Relaxed point defects in Mo3N2 (R-3m)

Each is one defect in a periodic cell, named by the atoms that it adds and removes. Nearby atoms may have rearranged, and its site needn't be the most stable one. Unless it was free, the lattice is the bulk crystal's, which may come from another functional.

Li in place of one Mo atom (LiMo47N32), relaxed in r2SCAN:
80
Lattice="5.7016 -3.2918 -7.9598 0 6.5836 -7.9598 5.7016 3.2918 7.9598" pbc="T T T"
Mo 5.702 3.292 -13.232
Mo 5.702 1.655 -10.786
Mo 4.284 4.11 -10.786
Mo 7.119 4.11 -10.786
N 5.702 -1.625 -9.374
N 4.282 0.834 -9.429
N 7.121 0.834 -9.429
N 2.863 3.291 -9.429
N 5.702 3.292 -9.41
N 8.54 3.291 -9.429
N 1.444 5.75 -9.374
N 4.283 5.75 -9.429
N 7.121 5.75 -9.429
N 9.96 5.75 -9.374
Mo 4.25 -0.778 -7.96
Mo 2.851 1.646 -7.96
Mo 5.702 1.633 -7.966
Mo 1.452 4.069 -7.96
Mo 4.265 4.121 -7.966
Mo 7.138 4.121 -7.966
N 5.702 -0.001 -6.51
N 4.276 2.469 -6.511
N 7.127 2.469 -6.511
N 2.85 4.938 -6.51
N 5.702 4.938 -6.511
N 8.553 4.938 -6.51
Mo 4.276 -0.835 -5.158
Mo 7.127 -0.835 -5.158
Mo 5.702 1.647 -5.151
Mo 1.415 4.12 -5.158
Mo 4.278 4.114 -5.151
Mo 7.126 4.114 -5.151
Mo 9.988 4.12 -5.158
Mo 2.841 6.59 -5.158
Mo 8.563 6.59 -5.158
Mo 2.855 1.648 -5.139
Mo 8.548 1.648 -5.139
Mo 5.702 6.578 -5.139
Mo 2.841 -0.006 -2.802
Mo 5.702 0.005 -2.821
Mo 8.563 -0.006 -2.802
Mo 1.415 2.463 -2.802
Mo 4.278 2.47 -2.809
Mo 7.126 2.47 -2.809
Mo 9.988 2.463 -2.802
Mo 2.855 4.935 -2.821
Mo 5.702 4.936 -2.809
Mo 8.548 4.935 -2.821
Mo 4.276 7.418 -2.802
Mo 7.127 7.418 -2.802
N 2.85 1.645 -1.45
N 8.553 1.645 -1.45
N 5.702 6.585 -1.45
N 5.702 1.646 -1.449
N 4.276 4.115 -1.449
N 7.127 4.115 -1.449
Li 0 0 0
Mo 2.903 0 0
Mo 5.702 0 0
Mo 8.5 0 0
Mo 1.452 2.514 0
Mo 4.265 2.462 0.006
Mo 7.138 2.462 0.006
Mo 2.851 4.938 0
Mo 5.702 4.951 0.006
Mo 4.25 7.361 0
N 1.444 0.834 1.414
N 9.96 0.834 1.414
N 5.702 8.208 1.414
N 4.283 0.833 1.47
N 7.121 0.833 1.47
N 2.863 3.292 1.47
N 5.702 3.292 1.45
N 8.54 3.292 1.47
N 4.282 5.75 1.47
N 7.121 5.75 1.47
Mo 4.284 2.473 2.826
Mo 7.119 2.473 2.826
Mo 5.702 4.929 2.826
Mo 5.702 3.292 5.272
